Relaxed structures: AlAs0.6875P0.3125/Al0.8125Ga0.1875As on GaAs(001)

Each layer is strained to the substrate's lattice, and an alloy is one quasirandom cell.

A superlattice of the two layers (Al43As42Ga5P6), relaxed in r2SCAN:
96
Lattice="7.9917 0 0 0 7.9917 0 0 0 33.6756" pbc="T T T"
Al 4.001 3.994 0.648
Al 7.988 3.996 0.647
Al 4.037 0.001 0.694
Al 7.951 0 0.692
As 1.996 0.001 2.074
P 5.996 0.002 2.061
As 1.997 3.995 2.055
As 5.996 3.994 2.058
Al 5.995 1.956 3.432
Al 5.998 6.035 3.425
Al 1.997 2.006 3.481
Al 1.994 5.985 3.475
As 4.012 2.002 4.871
As 7.976 2.002 4.875
As 4.012 5.99 4.853
As 7.975 5.99 4.873
Al 7.989 -0.001 6.277
Al 4.045 4.006 6.29
Al 7.941 3.997 6.306
Al 3.999 7.982 6.26
As 2.006 4.006 7.67
P 5.985 4.006 7.674
As 2.006 7.982 7.674
As 5.986 7.983 7.676
Al 5.952 2.041 9.022
Al 2.042 1.995 9.068
Al 2.001 5.997 9.103
Al 5.99 5.953 9.058
P 4.013 1.999 10.406
As 7.977 1.998 10.404
P 4.011 5.993 10.404
P 7.976 5.994 10.402
Al 4 3.999 11.718
Al 4.046 7.988 11.735
Al 7.988 4.04 11.755
Al 7.941 7.949 11.772
As 2.007 4.004 13.14
As 5.984 4.004 13.146
As 2.008 7.984 13.118
P 5.983 7.983 13.135
Al 1.997 1.992 14.534
Al 5.993 1.953 14.501
Al 2.008 6 14.549
Al 5.982 6.038 14.517
As 4.004 1.984 15.935
As 7.981 1.987 15.933
As 7.983 6.005 15.935
As 4.003 6.008 15.955
Al 7.983 3.997 17.338
Al 0 0 17.363
Al 3.995 0.004 17.374
Ga 4.005 3.993 17.351
As 1.996 0.002 18.78
As 5.995 0.006 18.779
As 1.992 3.993 18.757
As 6 3.991 18.773
Al 1.997 2.004 20.187
Al 5.994 2 20.197
Al 1.998 5.988 20.18
Ga 5.992 5.992 20.187
As 0.002 2 21.606
As 3.993 1.997 21.604
As 0.004 5.992 21.603
As 3.991 5.996 21.602
Al 0 0 23.019
Al 3.997 0 23.022
Ga 3.997 3.997 23.021
Al 7.99 3.996 23.017
As 5.993 0 24.438
As 1.994 3.997 24.436
As 5.997 3.996 24.437
As 1.999 7.99 24.436
Al 1.999 1.999 25.85
Al 5.992 2 25.852
Al 2 5.992 25.851
Al 5.992 5.991 25.852
As 0 2 27.267
As 3.995 1.997 27.267
As 0.001 5.991 27.265
As 3.995 5.994 27.267
Al 0.005 3.998 28.683
Ga 3.993 3.996 28.691
Al 0.001 7.99 28.678
Al 3.995 7.99 28.683
As 1.998 0 30.093
As 5.995 0.003 30.09
As 1.994 3.995 30.117
As 5.999 3.992 30.099
Al 1.998 1.985 31.522
Al 5.994 1.994 31.513
Al 2.001 6.006 31.517
Ga 5.992 5.996 31.508
As 4.002 1.985 32.931
As 7.986 1.987 32.93
As 4 6.006 32.935
As 7.989 6.006 32.931
